Relaxed structures: Fm-3m ScSe(100) on F-43m GaN(110)

6 cells of ScSe(100) on 6 of GaN(110), with [011] along [1-1-1]; the film is strained by +1.0% and −4.8% in the plane and +0.7% along its normal. The learned potential PET-MAD placed the film on the substrate, for up to three pairs of terminations. DFT then relaxed up to 6 Å on each side of the interface, with the rest of the substrate held and the rest of the film rigid, and the same atoms of each slab alone.

The interface (72 Ga, 72 N, 30 Sc and 30 Se atoms), relaxed in r2SCAN+rVV10:
204
Lattice="6.359 4.4965 0 -6.359 8.993 0 0 0 44.8" pbc="T T F"
N 0.003 3.362 6.653
N 3.182 3.362 6.653
N -3.177 7.858 6.653
N 0.003 7.858 6.653
N 3.182 7.858 6.653
N 0.003 12.355 6.653
Ga -1.588 2.466 6.881
Ga 1.592 2.466 6.881
Ga -4.767 6.962 6.881
Ga -1.588 6.962 6.881
Ga 1.592 6.962 6.881
Ga -1.588 11.459 6.881
Ga 0.002 0.015 8.21
Ga -3.177 4.512 8.21
Ga 0.002 4.512 8.21
Ga 3.182 4.512 8.21
Ga -3.177 9.008 8.21
Ga 0.002 9.008 8.21
N -1.588 5.612 8.25
N 1.591 5.612 8.25
N 4.771 5.612 8.25
N -4.768 10.109 8.25
N -1.588 10.109 8.25
N 1.591 10.109 8.25
N 0.001 3.382 9.835
N 3.18 3.382 9.835
N -3.179 7.878 9.835
N 0.001 7.878 9.835
N 3.18 7.878 9.835
N 0.001 12.375 9.835
Ga -1.589 2.258 9.862
Ga 1.591 2.258 9.862
Ga -4.768 6.754 9.862
Ga -1.589 6.754 9.862
Ga 1.591 6.754 9.862
Ga -1.589 11.251 9.862
Ga 0 0 11.428
N 1.59 1.124 11.428
Ga -3.179 4.497 11.428
Ga 0 4.497 11.428
Ga 3.18 4.497 11.428
N -1.59 5.621 11.428
N 1.59 5.621 11.428
N 4.769 5.621 11.428
Ga -3.179 8.993 11.428
Ga 0 8.993 11.428
N -1.59 10.117 11.428
N 1.59 10.117 11.428
Ga -1.59 2.248 13.018
Ga 1.59 2.248 13.018
N 0 3.372 13.018
N 3.179 3.372 13.018
Ga -4.769 6.745 13.018
Ga -1.59 6.745 13.018
Ga 1.59 6.745 13.018
N -3.179 7.869 13.018
N 0 7.869 13.018
N 3.179 7.869 13.018
Ga -1.59 11.241 13.018
N 0 12.365 13.018
Ga 0 0 14.608
N 1.59 1.124 14.608
Ga -3.18 4.496 14.608
Ga 0 4.497 14.608
Ga 3.18 4.497 14.608
N -1.59 5.621 14.608
N 1.59 5.621 14.608
N 4.769 5.621 14.608
Ga -3.179 8.993 14.608
Ga 0 8.993 14.608
N -1.59 10.117 14.608
N 1.59 10.117 14.608
Ga -1.59 2.248 16.198
Ga 1.59 2.248 16.198
N 0 3.372 16.198
N 3.179 3.372 16.198
Ga -4.769 6.745 16.198
Ga -1.59 6.745 16.198
Ga 1.59 6.745 16.198
N -3.179 7.869 16.198
N 0 7.869 16.198
N 3.179 7.869 16.198
Ga -1.59 11.241 16.198
N 0 12.365 16.198
Ga 0 0 17.787
N 1.59 1.124 17.787
Ga -3.179 4.497 17.787
Ga 0 4.497 17.787
Ga 3.18 4.497 17.787
N -1.59 5.621 17.787
N 1.59 5.621 17.787
N 4.769 5.621 17.787
Ga -3.179 8.993 17.787
Ga 0 8.993 17.787
N -1.59 10.117 17.787
N 1.59 10.117 17.787
N -3.177 7.857 19.339
Ga -1.586 2.246 19.369
Ga 1.581 2.248 19.378
N 0.002 3.37 19.362
N 3.175 3.368 19.381
Ga -1.584 6.737 19.365
Ga 1.591 6.744 19.393
N -0.003 7.865 19.367
N 3.18 7.862 19.364
Ga 1.583 11.24 19.378
Ga -1.58 11.252 19.383
N 0.007 12.376 19.393
Ga 0.009 4.501 20.94
Ga 3.181 4.508 20.947
N -1.589 5.6 20.94
N 4.78 5.599 20.945
Ga -3.183 9.014 20.859
Ga 0.008 8.999 20.948
Ga 3.16 8.988 20.949
N 1.595 1.142 20.99
N 1.592 5.628 21.011
Ga -6.345 8.979 21.018
N -1.591 10.134 20.99
N 1.58 10.12 20.959
N -3.201 7.764 22.376
Ga -1.583 2.248 22.506
N -0.012 3.363 22.49
Ga -1.547 6.753 22.497
N 3.17 7.842 22.502
N 0.013 7.896 22.521
Ga 1.585 2.284 22.605
N 3.201 3.402 22.583
Ga 1.551 11.178 22.604
Ga -1.56 11.271 22.614
N 0.02 12.386 22.648
Ga 1.553 6.732 22.662
Ga -3.225 9.054 23.652
Ga 3.207 4.698 23.986
Ga -3.025 4.404 24.137
Ga -0.215 4.34 24.16
N 4.766 5.747 24.162
N -1.577 5.848 24.167
Ga -0.009 8.953 24.217
N -1.735 10.08 24.198
N 1.641 10.075 24.179
N -4.617 10.164 24.205
N 1.499 5.457 24.32
Ga -6.308 8.98 24.418
Sc -1.179 7.074 25.787
Sc -3.103 10.576 25.806
Sc 4.523 6.958 25.876
Sc 1.869 9.744 26.161
Sc 1.161 4.713 26.361
Se -3.581 7.939 26.846
Se 3.733 4.152 26.881
Se 0.659 2.022 27.1
Se 1.604 7.203 27.112
Sc 0.066 12.827 27.105
Se -1.536 4.895 27.233
Se -0.586 10.225 27.167
Sc 0.602 1.96 29.783
Sc 3.789 4.2 29.773
Se 1.134 4.597 29.805
Sc -1.52 4.974 29.835
Se 4.296 6.833 29.795
Sc 1.649 7.219 29.768
Se -0.996 7.598 29.819
Sc -3.647 7.984 29.751
Se 2.185 9.851 29.792
Sc -0.48 10.238 29.806
Se -3.12 10.591 29.801
Se 0.075 12.847 29.805
Se 0.595 1.977 32.556
Se 3.775 4.225 32.556
Sc 1.125 4.6 32.556
Se -1.524 4.975 32.556
Sc 4.305 6.848 32.556
Se 1.655 7.223 32.556
Sc -0.994 7.598 32.556
Se -3.644 7.972 32.556
Sc 2.185 9.846 32.556
Se -0.464 10.22 32.556
Sc -3.114 10.595 32.556
Sc 0.065 12.844 32.556
Se 1.118 4.589 35.209
Se 4.298 6.837 35.209
Se -1.001 7.587 35.209
Se 2.178 9.835 35.209
Se -3.121 10.584 35.209
Se 0.058 12.833 35.209
Sc 0.59 1.966 35.397
Sc 3.77 4.214 35.397
Sc -1.529 4.963 35.397
Sc 1.65 7.212 35.397
Sc -3.649 7.961 35.397
Sc -0.469 10.209 35.397
Sc 1.12 4.595 37.785
Sc 4.299 6.843 37.785
Sc -1 7.592 37.785
Sc 2.18 9.841 37.785
Sc -3.12 10.59 37.785
Sc 0.06 12.838 37.785
Se 0.588 1.97 38.194
Se 3.768 4.218 38.194
Se -1.531 4.968 38.194
Se 1.648 7.216 38.194
Se -3.651 7.966 38.194
Se -0.471 10.214 38.194

The strained slab of Fm-3m ScSe(100) alone (30 Sc and 30 Se atoms), relaxed in r2SCAN+rVV10:
60
Lattice="6.359 4.4965 0 -6.359 8.993 0 0 0 25.6" pbc="T T F"
Se 0.607 2.002 6.986
Se 3.786 4.25 6.987
Se -1.513 5 6.986
Se 1.666 7.248 6.987
Se -3.633 7.997 6.986
Se -0.453 10.245 6.987
Sc 1.136 4.625 7.562
Sc 4.316 6.873 7.562
Sc -0.983 7.622 7.562
Sc 2.197 9.871 7.562
Sc -3.103 10.62 7.562
Sc 0.077 12.868 7.562
Sc 0.608 2.002 9.765
Sc 3.787 4.25 9.766
Sc -1.512 4.999 9.765
Sc 1.668 7.247 9.767
Sc -3.631 7.997 9.765
Sc -0.452 10.245 9.766
Se 1.138 4.625 10.161
Se 4.317 6.873 10.161
Se -0.982 7.623 10.161
Se 2.198 9.871 10.161
Se -3.102 10.62 10.161
Se 0.078 12.869 10.161
Se 0.61 2.006 12.81
Se 3.789 4.255 12.81
Sc 1.14 4.629 12.81
Se -1.51 5.004 12.81
Sc 4.319 6.878 12.81
Se 1.67 7.252 12.81
Sc -0.98 7.627 12.81
Se -3.63 8.002 12.81
Sc 2.2 9.875 12.81
Se -0.45 10.25 12.81
Sc -3.1 10.625 12.81
Sc 0.08 12.873 12.81
Se 1.133 4.619 15.463
Se 4.312 6.867 15.463
Se -0.987 7.616 15.463
Se 2.193 9.864 15.463
Se -3.107 10.614 15.463
Se 0.073 12.862 15.463
Sc 0.605 1.995 15.652
Sc 3.784 4.243 15.652
Sc -1.515 4.993 15.652
Sc 1.665 7.241 15.652
Sc -3.635 7.99 15.652
Sc -0.455 10.239 15.652
Sc 1.134 4.624 18.039
Sc 4.314 6.872 18.039
Sc -0.985 7.622 18.039
Sc 2.194 9.87 18.039
Sc -3.105 10.62 18.039
Sc 0.074 12.868 18.039
Se 0.603 2 18.448
Se 3.782 4.248 18.448
Se -1.517 4.997 18.448
Se 1.663 7.245 18.448
Se -3.636 7.995 18.448
Se -0.457 10.243 18.448
